Relaxed surfaces of Ca5Po3 (I4/mmm)

Miller indices refer to the conventional cell with roughly a = 4.6 Å, c = 85.3 Å. A slab's termination, or an adsorbate's site, needn't be the most stable one. Unless it was free, the lattice is the bulk crystal's, which may come from another functional.

A (001) slab (15 Ca and 9 Po atoms), relaxed in r2SCAN+rVV10 with the first 17 atoms held:
24
Lattice="4.5679 0 0 0 4.5679 0 0 0 54.8483" pbc="T T F"
Ca 2.284 2.284 13.864
Ca 0 0 15.974
Ca 2.284 2.284 18.098
Ca 0 0 21.109
Po 2.284 2.284 21.263
Po 0 0 24.419
Ca 2.284 2.284 24.498
Ca 0 0 27.694
Po 2.284 2.284 27.727
Po 0 0 30.963
Ca 2.284 2.284 30.975
Ca 0 0 34.224
Po 2.284 2.284 34.224
Po 0 0 37.484
Ca 2.284 2.284 37.472
Po 2.284 2.284 40.72
Ca 0 0 40.753
Ca 0 0 7.593
Ca 2.284 2.284 9.698
Ca 0 0 11.742
Po 0 0 43.966
Ca 2.284 2.284 44.037
Ca 0 0 47.127
Po 2.284 2.284 47.354

A (114) slab (60 Ca and 36 Po atoms), relaxed in r2SCAN+rVV10:
96
Lattice="6.46 0 0 3.23 43.3236 0 0 0 28.5128" pbc="T T F"
Po 3.23 28.638 7.401
Ca 6.46 28.896 7.678
Po 6.46 31.976 7.868
Ca 3.23 31.802 8.131
Po 3.23 35.055 8.339
Ca 6.46 35.085 8.624
Po 6.46 38.272 8.821
Ca 3.23 38.198 9.092
Po 3.23 41.419 9.303
Ca 3.23 14.312 9.361
Ca 6.46 16.577 9.41
Ca 3.23 18.636 9.557
Ca 6.46 41.4 9.579
Po 3.23 1.284 9.788
Ca 6.46 20.815 9.905
Ca 6.46 1.226 10.061
Po 6.46 4.432 10.27
Ca 3.23 22.919 10.27
Ca 3.23 4.422 10.545
Ca 3.23 28.08 10.577
Po 6.46 28.142 10.731
Po 3.23 7.634 10.758
Ca 6.46 24.979 10.936
Ca 6.46 7.542 11.027
Ca 6.46 31.397 11.139
Po 6.46 10.722 11.182
Po 3.23 31.305 11.257
Ca 3.23 10.789 11.522
Ca 3.23 34.538 11.584
Po 6.46 34.548 11.746
Ca 6.46 13.77 11.998
Ca 6.46 37.756 12.08
Po 3.23 37.714 12.223
Ca 3.23 16.151 12.34
Ca 6.46 18.259 12.564
Ca 3.23 40.926 12.557
Po 6.46 40.909 12.713
Ca 3.23 20.287 12.84
Ca 3.23 0.787 13.044
Po 6.46 0.766 13.197
Ca 6.46 22.339 13.319
Ca 6.46 3.982 13.53
Ca 3.23 24.601 13.616
Po 3.23 3.938 13.682
Po 3.23 27.764 13.843
Ca 3.23 7.13 14.005
Ca 6.46 27.599 14.061
Po 6.46 7.164 14.175
Po 6.46 30.862 14.338
Ca 6.46 10.426 14.452
Ca 3.23 30.896 14.507
Po 3.23 10.262 14.669
Po 3.23 34.088 14.831
Ca 3.23 13.424 14.897
Ca 6.46 34.043 14.983
Ca 6.46 15.687 15.194
Po 6.46 37.259 15.315
Ca 3.23 37.239 15.468
Ca 3.23 17.738 15.673
Po 3.23 40.44 15.8
Ca 6.46 19.766 15.949
Ca 6.46 40.423 15.956
Ca 3.23 21.874 16.173
Po 3.23 0.311 16.29
Ca 6.46 0.27 16.433
Ca 6.46 24.255 16.515
Po 6.46 3.477 16.767
Ca 3.23 3.488 16.928
Ca 3.23 27.236 16.99
Po 3.23 6.721 17.256
Po 6.46 27.304 17.331
Ca 6.46 6.628 17.373
Ca 6.46 30.484 17.486
Ca 6.46 13.047 17.577
Po 6.46 9.883 17.781
Po 3.23 30.392 17.755
Ca 3.23 9.946 17.936
Ca 3.23 33.603 17.968
Ca 3.23 15.107 18.243
Po 6.46 33.593 18.243
Ca 6.46 36.8 18.452
Ca 6.46 17.211 18.608
Po 3.23 36.741 18.724
Ca 3.23 39.949 18.934
Ca 3.23 19.39 18.956
Ca 6.46 21.449 19.103
Ca 3.23 23.714 19.152
Po 6.46 39.93 19.21
Ca 6.46 43.151 19.421
Po 3.23 43.078 19.692
Ca 6.46 2.941 19.888
Po 3.23 2.971 20.173
Ca 3.23 6.224 20.382
Po 6.46 6.05 20.645
Ca 6.46 9.13 20.834
Po 3.23 9.388 21.111

A (112) slab (60 Ca and 36 Po atoms), relaxed in r2SCAN+rVV10 with the first 37 atoms held:
96
Lattice="6.46 0 0 0 42.9608 0 0 0 27.6771" pbc="T T F"
Ca 0 26.395 11.527
Ca 3.23 29.398 11.753
Po 0 29.551 11.765
Po 3.23 32.699 12.002
Ca 0 32.777 12.008
Ca 3.23 35.964 12.248
Po 0 35.997 12.251
Ca 0 39.236 12.495
Po 3.23 39.224 12.494
Po 0 42.475 12.739
Ca 3.23 42.475 12.739
Ca 0 2.754 12.984
Po 3.23 2.766 12.984
Po 0 5.993 13.228
Ca 3.23 6.025 13.23
Ca 0 9.213 13.471
Po 3.23 9.291 13.476
Po 0 12.438 13.714
Ca 3.23 12.592 13.725
Ca 0 15.594 13.952
Ca 3.23 17.712 14.111
Ca 0 19.816 14.27
Ca 3.23 21.93 14.429
Ca 0 24.034 14.588
Ca 3.23 26.152 14.748
Ca 0 29.155 14.974
Po 3.23 29.308 14.986
Po 0 32.456 15.223
Ca 3.23 32.534 15.229
Ca 0 35.721 15.469
Po 3.23 35.754 15.472
Po 0 38.981 15.715
Ca 3.23 38.993 15.716
Ca 0 42.232 15.96
Po 3.23 42.232 15.96
Po 0 2.523 16.205
Ca 3.23 2.511 16.204
Ca 3.23 18.214 8.113
Ca 0 20.25 8.097
Ca 0 15.972 8.19
Ca 3.23 22.4 8.287
Ca 0 24.508 8.37
Po 3.23 29.832 8.375
Ca 0 29.803 8.653
Po 0 33.021 8.672
Ca 3.23 26.707 8.804
Ca 3.23 33.042 8.88
Po 3.23 36.262 8.92
Ca 0 36.243 9.109
Po 0 39.483 9.164
Ca 3.23 39.475 9.357
Po 3.23 42.71 9.409
Po 0 2.975 9.65
Ca 0 42.701 9.596
Ca 3.23 2.96 9.842
Po 3.23 6.185 9.893
Ca 0 6.191 10.084
Po 0 9.419 10.126
Ca 3.23 9.365 10.333
Po 3.23 12.565 10.368
Ca 0 12.617 10.57
Ca 3.23 15.655 10.931
Ca 0 17.99 11.063
Ca 3.23 20.068 11.195
Ca 0 22.174 11.274
Ca 3.23 24.259 11.498
Po 3.23 5.727 16.425
Ca 0 5.753 16.523
Ca 3.23 8.924 16.731
Po 0 9.01 16.672
Ca 3.23 15.344 16.733
Po 3.23 12.181 16.986
Ca 0 12.301 17.052
Ca 0 17.472 17.147
Ca 3.23 19.575 17.321
Ca 0 21.726 17.479
Ca 3.23 23.837 17.608
Ca 0 26.074 17.567
Ca 3.23 29.1 18.102
Po 0 29.105 18.395
Ca 0 32.34 18.363
Po 3.23 32.281 18.565
Ca 3.23 35.523 18.613
Po 0 35.522 18.807
Ca 0 38.757 18.853
Po 3.23 38.729 19.049
Ca 3.23 41.957 19.096
Ca 0 2.235 19.341
Po 0 41.962 19.291
Po 3.23 2.195 19.539
Ca 3.23 5.385 19.569
Po 0 5.45 19.81
Ca 0 8.714 19.816
Po 3.23 8.55 20.055
Ca 3.23 11.631 20.073
Po 0 11.929 20.281

A (112) slab (60 Ca and 36 Po atoms), relaxed in r2SCAN+rVV10:
96
Lattice="6.46 0 0 0 42.9608 0 0 0 27.7441" pbc="T T F"
Ca 0 22.297 7.896
Po 0 29.65 7.914
Ca 3.23 24.558 8.012
Po 3.23 32.801 8.173
Ca 3.23 29.533 8.269
Ca 0 32.844 8.445
Po 0 36.064 8.395
Ca 0 26.537 8.512
Po 3.23 39.266 8.636
Ca 3.23 36.02 8.669
Ca 0 39.255 8.912
Po 0 42.486 8.874
Po 3.23 2.745 9.112
Ca 3.23 42.465 9.145
Po 0 5.952 9.345
Ca 0 2.717 9.387
Ca 3.23 5.948 9.623
Po 3.23 9.207 9.603
Po 0 12.381 9.82
Ca 0 9.133 9.869
Ca 3.23 12.411 10.178
Ca 3.23 21.8 10.5
Ca 3.23 17.537 10.558
Ca 0 15.379 10.886
Ca 0 19.714 10.851
Ca 0 23.922 11.089
Ca 3.23 26.297 11.225
Ca 0 29.357 11.225
Po 3.23 29.46 11.407
Ca 3.23 32.652 11.458
Po 0 32.584 11.597
Ca 0 35.813 11.681
Po 3.23 35.826 11.839
Ca 3.23 39.038 11.919
Po 0 39.017 12.075
Ca 0 42.241 12.157
Po 3.23 42.23 12.312
Ca 3.23 2.487 12.394
Po 0 2.481 12.55
Ca 0 5.709 12.631
Po 3.23 5.679 12.786
Ca 3.23 8.883 12.878
Po 0 8.916 13.021
Ca 0 12.165 13.134
Po 3.23 12.061 13.294
Ca 3.23 15.245 13.544
Ca 3.23 19.604 13.62
Ca 0 17.542 13.872
Ca 3.23 23.719 13.872
Ca 0 21.657 14.124
Ca 0 26.016 14.2
Po 0 29.2 14.45
Ca 3.23 29.096 14.611
Po 3.23 32.345 14.723
Ca 0 32.378 14.866
Po 0 35.582 14.959
Ca 3.23 35.551 15.113
Po 3.23 38.78 15.194
Ca 0 38.774 15.35
Po 0 41.991 15.432
Ca 3.23 41.981 15.587
Po 3.23 2.244 15.669
Ca 0 2.223 15.825
Po 0 5.435 15.905
Ca 3.23 5.448 16.063
Po 3.23 8.677 16.148
Ca 0 8.609 16.287
Po 0 11.801 16.338
Ca 3.23 11.904 16.519
Ca 0 14.964 16.52
Ca 3.23 17.339 16.655
Ca 3.23 21.546 16.893
Ca 3.23 25.882 16.858
Ca 0 19.461 17.244
Ca 0 23.723 17.186
Ca 0 28.85 17.566
Po 3.23 28.88 17.924
Ca 3.23 32.128 17.875
Po 0 32.054 18.141
Ca 0 35.313 18.121
Po 3.23 35.309 18.399
Ca 3.23 38.544 18.357
Po 0 38.516 18.632
Ca 0 41.757 18.599
Ca 3.23 2.006 18.832
Po 3.23 41.735 18.87
Po 0 1.995 19.108
Ca 0 5.241 19.075
Ca 3.23 14.724 19.232
Po 3.23 5.197 19.349
Ca 3.23 8.417 19.299
Ca 0 11.727 19.475
Po 0 8.46 19.571
Ca 0 16.702 19.732
Po 3.23 11.611 19.83
Ca 3.23 18.964 19.848

A (116) slab (60 Ca and 36 Po atoms), relaxed in r2SCAN+rVV10 with the first 37 atoms held:
96
Lattice="6.46 0 0 0 43.9215 0 0 0 27.3647" pbc="T T F"
Ca 0 0.318 11.377
Po 3.23 0.33 11.38
Ca 0 15.662 11.536
Po 0 30.796 11.648
Ca 3.23 30.872 11.665
Ca 3.23 17.72 12.002
Po 0 3.486 12.094
Ca 3.23 3.518 12.101
Ca 0 33.99 12.37
Po 3.23 34.022 12.378
Ca 0 19.788 12.469
Ca 0 6.636 12.806
Po 3.23 6.712 12.823
Ca 3.23 21.846 12.935
Po 0 37.178 13.091
Ca 3.23 37.19 13.094
Ca 0 23.918 13.404
Po 0 9.791 13.52
Ca 3.23 9.941 13.554
Ca 0 40.358 13.811
Po 3.23 40.358 13.811
Ca 3.23 26.854 14.068
Po 0 27.005 14.102
Ca 0 12.878 14.218
Po 0 43.539 14.53
Ca 3.23 43.527 14.528
Ca 3.23 14.949 14.687
Po 3.23 30.083 14.798
Ca 0 30.16 14.816
Po 3.23 2.774 15.244
Ca 0 17.008 15.152
Ca 0 2.806 15.251
Po 0 33.309 15.528
Ca 3.23 33.277 15.521
Ca 3.23 19.075 15.62
Ca 3.23 5.923 15.957
Po 0 6 15.974
Po 3.23 41.927 7.332
Ca 0 42.142 7.648
Po 0 28.394 7.673
Ca 3.23 28.672 7.923
Po 0 1.243 8.157
Ca 3.23 1.065 8.309
Ca 0 14.101 8.417
Po 3.23 31.708 8.401
Ca 0 31.513 8.586
Ca 3.23 16.342 8.69
Po 3.23 4.249 8.844
Ca 0 18.376 9.012
Ca 0 4.301 9.052
Po 0 34.717 9.104
Ca 3.23 34.769 9.32
Ca 3.23 20.473 9.478
Po 0 7.438 9.554
Ca 3.23 7.314 9.739
Po 3.23 37.897 9.848
Ca 0 22.529 9.96
Ca 0 37.771 10.031
Po 3.23 10.454 10.244
Ca 0 10.538 10.459
Ca 3.23 41.063 10.469
Po 0 41.018 10.595
Ca 3.23 24.554 10.686
Ca 0 27.595 10.819
Po 3.23 27.707 10.907
Ca 3.23 13.435 11.182
Ca 0 21.105 15.911
Po 3.23 36.519 16.299
Ca 3.23 23.326 16.394
Ca 0 36.511 16.437
Po 3.23 9.089 16.719
Ca 0 9.196 16.806
Ca 3.23 12.243 16.94
Ca 3.23 39.755 16.87
Po 0 39.686 17.058
Ca 0 26.287 17.162
Po 3.23 26.288 17.375
Ca 0 42.855 17.602
Ca 0 14.271 17.661
Po 3.23 42.796 17.806
Ca 3.23 29.398 17.859
Ca 3.23 16.328 18.144
Po 0 29.378 18.071
Ca 3.23 2.018 18.297
Po 0 2.041 18.497
Ca 0 18.455 18.554
Ca 0 32.568 18.601
Po 3.23 32.425 18.755
Ca 3.23 20.449 18.924
Ca 0 5.252 19.03
Ca 0 22.666 19.06
Po 3.23 5.072 19.22
Ca 3.23 35.443 19.257
Po 0 35.637 19.571
Ca 3.23 8.108 19.7
Po 0 8.376 19.947

A (116) slab (60 Ca and 36 Po atoms), relaxed in r2SCAN+rVV10 with the first 54 atoms held:
96
Lattice="6.46 0 0 0 43.9215 0 0 0 30.258" pbc="T T F"
Ca 3.23 16.295 11.745
Po 0 2.061 11.837
Ca 3.23 2.093 11.844
Ca 0 32.564 12.113
Po 3.23 32.597 12.12
Ca 0 18.362 12.212
Ca 0 5.211 12.549
Po 3.23 5.287 12.566
Ca 3.23 20.421 12.678
Po 0 35.753 12.834
Ca 3.23 35.765 12.837
Ca 0 22.492 13.147
Po 0 8.366 13.263
Ca 3.23 8.516 13.297
Ca 0 38.933 13.554
Po 3.23 38.933 13.554
Ca 3.23 25.429 13.811
Po 0 25.579 13.845
Ca 0 11.453 13.961
Po 0 42.114 14.273
Ca 3.23 42.102 14.271
Ca 3.23 13.524 14.43
Po 3.23 28.658 14.541
Ca 0 28.734 14.558
Ca 0 15.582 14.895
Po 3.23 1.348 14.987
Ca 0 1.38 14.994
Po 0 31.884 15.271
Ca 3.23 31.852 15.264
Ca 3.23 17.65 15.363
Ca 3.23 4.498 15.7
Po 0 4.574 15.717
Ca 0 19.708 15.828
Po 3.23 35.04 15.985
Ca 0 35.052 15.988
Ca 3.23 21.78 16.297
Po 3.23 7.653 16.413
Ca 0 7.803 16.447
Po 0 38.221 16.704
Ca 3.23 38.221 16.704
Ca 0 24.716 16.961
Po 3.23 24.867 16.995
Ca 3.23 10.74 17.111
Ca 0 41.389 17.421
Po 3.23 41.401 17.424
Ca 0 12.812 17.58
Po 0 27.945 17.692
Ca 3.23 28.022 17.709
Ca 3.23 14.87 18.046
Po 0 0.636 18.138
Ca 3.23 0.668 18.145
Ca 0 31.139 18.414
Po 3.23 31.171 18.421
Ca 0 16.937 18.513
Po 0 27.039 7.426
Ca 3.23 27.307 7.668
Po 3.23 30.35 8.138
Ca 0 30.158 8.358
Ca 3.23 14.911 8.486
Ca 0 17.107 8.757
Po 0 33.376 8.874
Ca 3.23 33.413 9.079
Ca 3.23 19.06 9.205
Po 3.23 36.571 9.587
Ca 0 21.116 9.698
Ca 0 36.489 9.776
Po 0 39.692 10.301
Ca 3.23 23.138 10.392
Ca 3.23 39.673 10.491
Ca 0 26.209 10.569
Po 3.23 26.295 10.638
Po 3.23 42.875 11
Ca 3.23 12.082 11.203
Ca 0 42.797 11.207
Ca 0 14.298 11.258
Po 0 29.388 11.418
Ca 3.23 29.479 11.376
Po 3.23 3.818 18.841
Ca 3.23 18.917 18.774
Ca 0 3.739 18.877
Ca 0 21.129 19.03
Ca 3.23 34.351 19.049
Po 0 34.278 19.26
Po 0 6.925 19.639
Ca 3.23 6.946 19.658
Ca 0 10.066 19.842
Ca 0 37.472 19.765
Po 3.23 37.459 19.957
Ca 3.23 40.652 20.478
Po 0 40.576 20.671
Ca 0 43.722 21.175
Po 3.23 43.769 21.384
Ca 3.23 3.05 21.907
Po 0 2.864 22.12
Ca 0 5.893 22.604
Po 3.23 6.179 22.82

A (116) slab (60 Ca and 36 Po atoms), relaxed in r2SCAN+rVV10:
96
Lattice="6.46 0 0 0 43.9215 0 0 0 27.3524" pbc="T T F"
Po 0 33.423 7.307
Ca 3.23 33.61 7.65
Po 0 6.195 7.672
Ca 3.23 6.297 8.002
Ca 3.23 19.119 7.976
Po 3.23 36.656 8.103
Ca 0 36.467 8.33
Ca 0 21.385 8.429
Po 3.23 9.366 8.471
Ca 0 9.208 8.794
Po 0 39.682 8.801
Ca 3.23 39.677 9.093
Po 3.23 26.315 9.165
Ca 3.23 23.174 9.295
Ca 0 26.108 9.496
Po 3.23 42.824 9.533
Ca 0 14.103 9.844
Ca 0 42.736 9.789
Po 0 29.326 9.901
Ca 3.23 12.038 10.126
Po 0 1.976 10.224
Ca 3.23 29.322 10.222
Ca 0 18.253 10.375
Ca 0 32.535 10.419
Ca 3.23 1.918 10.535
Ca 3.23 16.18 10.615
Po 3.23 32.543 10.621
Ca 0 5.152 10.748
Po 3.23 5.15 10.934
Ca 3.23 35.785 11.294
Ca 3.23 20.194 11.397
Po 0 35.715 11.409
Ca 3.23 8.406 11.664
Po 0 8.27 11.789
Ca 0 22.577 11.902
Ca 0 38.919 11.995
Po 3.23 38.907 12.16
Ca 3.23 25.587 12.415
Ca 0 11.399 12.58
Po 0 25.667 12.614
Ca 3.23 42.085 12.753
Po 0 42.059 12.887
Ca 0 28.813 13.133
Ca 0 15.652 13.182
Po 3.23 28.72 13.322
Ca 0 1.333 13.441
Ca 3.23 13.651 13.377
Po 3.23 1.272 13.637
Po 0 31.96 13.716
Ca 3.23 31.899 13.911
Po 0 4.512 14.03
Ca 0 19.582 13.975
Ca 3.23 4.419 14.22
Ca 3.23 17.58 14.17
Po 3.23 35.095 14.466
Ca 0 35.069 14.599
Po 3.23 7.565 14.738
Ca 3.23 21.833 14.773
Ca 0 7.645 14.937
Po 0 38.247 15.192
Ca 3.23 10.656 15.45
Ca 3.23 38.234 15.357
Po 3.23 24.963 15.564
Ca 0 24.827 15.688
Po 3.23 41.438 15.944
Ca 0 13.039 15.956
Ca 0 41.369 16.059
Po 0 28.082 16.418
Ca 3.23 28.08 16.605
Po 0 0.689 16.731
Ca 0 17.053 16.738
Ca 0 31.315 16.817
Ca 3.23 0.697 16.933
Ca 3.23 14.979 16.978
Ca 0 3.91 17.131
Po 3.23 31.256 17.129
Ca 0 21.195 17.226
Po 3.23 3.907 17.451
Ca 3.23 19.129 17.508
Ca 3.23 34.417 17.563
Po 0 34.33 17.819
Ca 3.23 7.124 17.856
Ca 0 10.058 18.057
Po 0 6.917 18.187
Ca 0 37.477 18.259
Ca 3.23 24.024 18.558
Po 3.23 37.472 18.551
Ca 3.23 11.847 18.923
Po 0 23.866 18.882
Ca 3.23 40.686 19.023
Po 0 40.498 19.25
Ca 0 14.113 19.376
Ca 0 26.936 19.351
Po 3.23 27.037 19.681
Ca 0 43.544 19.703
Po 3.23 43.731 20.046

A (118) slab (60 Ca and 36 Po atoms), relaxed in r2SCAN+rVV10:
96
Lattice="6.46 0 0 3.23 44.7451 0 0 0 27.3545" pbc="T T F"
Po 3.23 5.341 7.446
Ca 6.46 5.559 7.808
Po 6.46 39.801 7.919
Ca 6.46 15.31 8.056
Ca 3.23 39.963 8.27
Po 6.46 29.443 8.44
Po 6.46 8.568 8.475
Ca 3.23 17.523 8.481
Ca 3.23 8.3 8.662
Ca 3.23 29.661 8.757
Po 3.23 42.965 8.915
Ca 6.46 19.52 8.958
Ca 6.46 42.773 9.124
Po 3.23 11.452 9.293
Po 3.23 32.682 9.36
Ca 6.46 32.475 9.597
Ca 6.46 11.559 9.684
Ca 3.23 21.603 9.655
Po 3.23 1.17 9.788
Ca 6.46 1.131 10.114
Po 6.46 35.628 10.25
Ca 6.46 23.609 10.345
Ca 3.23 4.316 10.514
Ca 3.23 14.332 10.59
Ca 3.23 35.602 10.578
Po 6.46 4.289 10.706
Ca 6.46 38.773 10.987
Po 3.23 38.77 11.187
Ca 6.46 16.614 11.308
Ca 3.23 25.47 11.387
Ca 6.46 28.506 11.517
Ca 6.46 7.445 11.575
Po 3.23 7.414 11.708
Po 3.23 28.605 11.709
Ca 3.23 18.655 11.87
Ca 3.23 41.957 12.067
Po 6.46 41.874 12.173
Ca 3.23 10.604 12.454
Ca 6.46 20.595 12.476
Po 6.46 31.625 12.646
Ca 3.23 31.75 12.556
Po 6.46 10.456 12.664
Ca 3.23 0.289 12.93
Po 6.46 0.277 13.151
Ca 3.23 22.498 13.298
Ca 6.46 13.536 13.419
Ca 6.46 34.787 13.408
Po 3.23 34.784 13.626
Po 3.23 3.432 13.729
Ca 6.46 3.43 13.947
Ca 6.46 24.681 13.935
Ca 3.23 15.718 14.056
Po 6.46 37.94 14.203
Ca 3.23 37.928 14.424
Po 6.46 6.591 14.708
Po 6.46 27.761 14.69
Ca 3.23 6.467 14.798
Ca 6.46 17.621 14.879
Ca 3.23 27.612 14.901
Po 3.23 41.087 15.181
Ca 6.46 41.005 15.288
Ca 3.23 19.561 15.484
Po 3.23 9.611 15.646
Po 3.23 30.802 15.646
Ca 6.46 9.711 15.838
Ca 6.46 30.772 15.779
Ca 3.23 12.747 15.967
Ca 6.46 21.603 16.046
Po 6.46 44.192 16.167
Ca 3.23 44.188 16.367
Po 6.46 33.927 16.648
Ca 3.23 2.615 16.776
Ca 3.23 23.884 16.765
Ca 3.23 33.9 16.84
Ca 6.46 14.608 17.009
Po 6.46 2.588 17.105
Ca 6.46 37.086 17.24
Po 3.23 37.046 17.566
Ca 3.23 16.614 17.7
Ca 6.46 26.657 17.671
Ca 6.46 5.741 17.757
Po 3.23 5.535 17.994
Po 3.23 26.764 18.062
Ca 3.23 40.188 18.23
Ca 6.46 18.697 18.397
Po 6.46 39.997 18.439
Ca 3.23 8.556 18.598
Ca 3.23 29.917 18.692
Po 6.46 8.774 18.915
Ca 3.23 20.693 18.874
Po 6.46 29.648 18.88
Ca 6.46 42.999 19.084
Ca 6.46 22.907 19.299
Po 3.23 43.161 19.436
Ca 6.46 32.658 19.547
Po 3.23 32.875 19.908

A (118) slab (60 Ca and 36 Po atoms), relaxed in r2SCAN+rVV10 with the first 60 atoms held:
96
Lattice="6.46 0 0 3.23 44.7451 0 0 0 31.871" pbc="T T F"
Ca 6.46 17.946 12.212
Ca 3.23 40.394 12.235
Po 6.46 40.406 12.238
Ca 3.23 30.1 12.504
Po 6.46 30.131 12.513
Ca 3.23 19.98 12.825
Ca 3.23 8.91 12.861
Po 3.23 43.504 13.173
Ca 6.46 43.535 13.182
Po 3.23 33.229 13.448
Ca 6.46 10.944 13.474
Ca 6.46 33.241 13.451
Ca 6.46 22.862 13.695
Po 3.23 23.01 13.739
Po 3.23 1.925 14.128
Ca 6.46 1.85 14.105
Ca 3.23 12.964 14.083
Ca 3.23 36.351 14.389
Po 6.46 36.351 14.389
Ca 6.46 14.993 14.695
Po 6.46 26.032 14.651
Ca 3.23 26.107 14.673
Po 6.46 4.947 15.039
Ca 3.23 5.095 15.084
Ca 3.23 17.014 15.305
Po 3.23 39.473 15.331
Ca 6.46 39.461 15.327
Po 3.23 29.199 15.606
Ca 6.46 29.167 15.596
Ca 6.46 19.047 15.918
Ca 6.46 7.978 15.953
Ca 3.23 42.603 16.275
Po 6.46 42.571 16.265
Ca 3.23 32.308 16.544
Po 6.46 32.297 16.54
Ca 3.23 10.011 16.566
Ca 3.23 21.93 16.787
Po 6.46 22.077 16.832
Ca 3.23 0.918 17.198
Po 6.46 0.993 17.22
Ca 6.46 12.031 17.176
Po 3.23 35.419 17.482
Ca 6.46 35.419 17.482
Po 3.23 25.099 17.743
Ca 3.23 14.061 17.788
Ca 6.46 25.174 17.766
Po 3.23 4.015 18.132
Ca 6.46 4.162 18.176
Ca 6.46 16.081 18.397
Ca 3.23 38.529 18.42
Po 6.46 38.54 18.423
Ca 3.23 28.234 18.689
Po 6.46 28.266 18.698
Ca 3.23 7.045 19.046
Ca 3.23 18.114 19.01
Po 3.23 41.639 19.358
Ca 6.46 41.67 19.367
Po 3.23 31.364 19.633
Ca 6.46 31.376 19.636
Ca 6.46 9.078 19.659
Po 3.23 24.927 7.448
Ca 6.46 25.194 7.69
Po 6.46 28.184 8.378
Ca 3.23 27.981 8.582
Po 3.23 31.142 9.328
Ca 6.46 31.166 9.54
Ca 6.46 20.847 10.147
Po 6.46 34.272 10.259
Ca 3.23 23.945 10.548
Ca 3.23 34.181 10.451
Ca 3.23 11.955 10.621
Po 6.46 23.966 10.577
Ca 6.46 13.99 11.179
Po 3.23 37.342 11.177
Ca 6.46 37.287 11.39
Po 3.23 27.006 11.588
Ca 6.46 27.089 11.556
Ca 3.23 15.945 11.693
Ca 3.23 11.079 20.178
Po 3.23 0.019 20.283
Ca 3.23 44.68 20.315
Ca 3.23 34.483 20.481
Ca 6.46 13.035 20.692
Po 6.46 34.428 20.694
Ca 3.23 15.07 21.25
Ca 3.23 3.079 21.323
Po 6.46 3.059 21.294
Ca 6.46 37.589 21.42
Po 3.23 37.498 21.612
Ca 6.46 6.178 21.724
Ca 3.23 40.603 22.331
Po 6.46 40.628 22.543
Ca 6.46 43.789 23.289
Po 3.23 43.586 23.493
Ca 6.46 1.831 24.181
Po 3.23 2.097 24.423
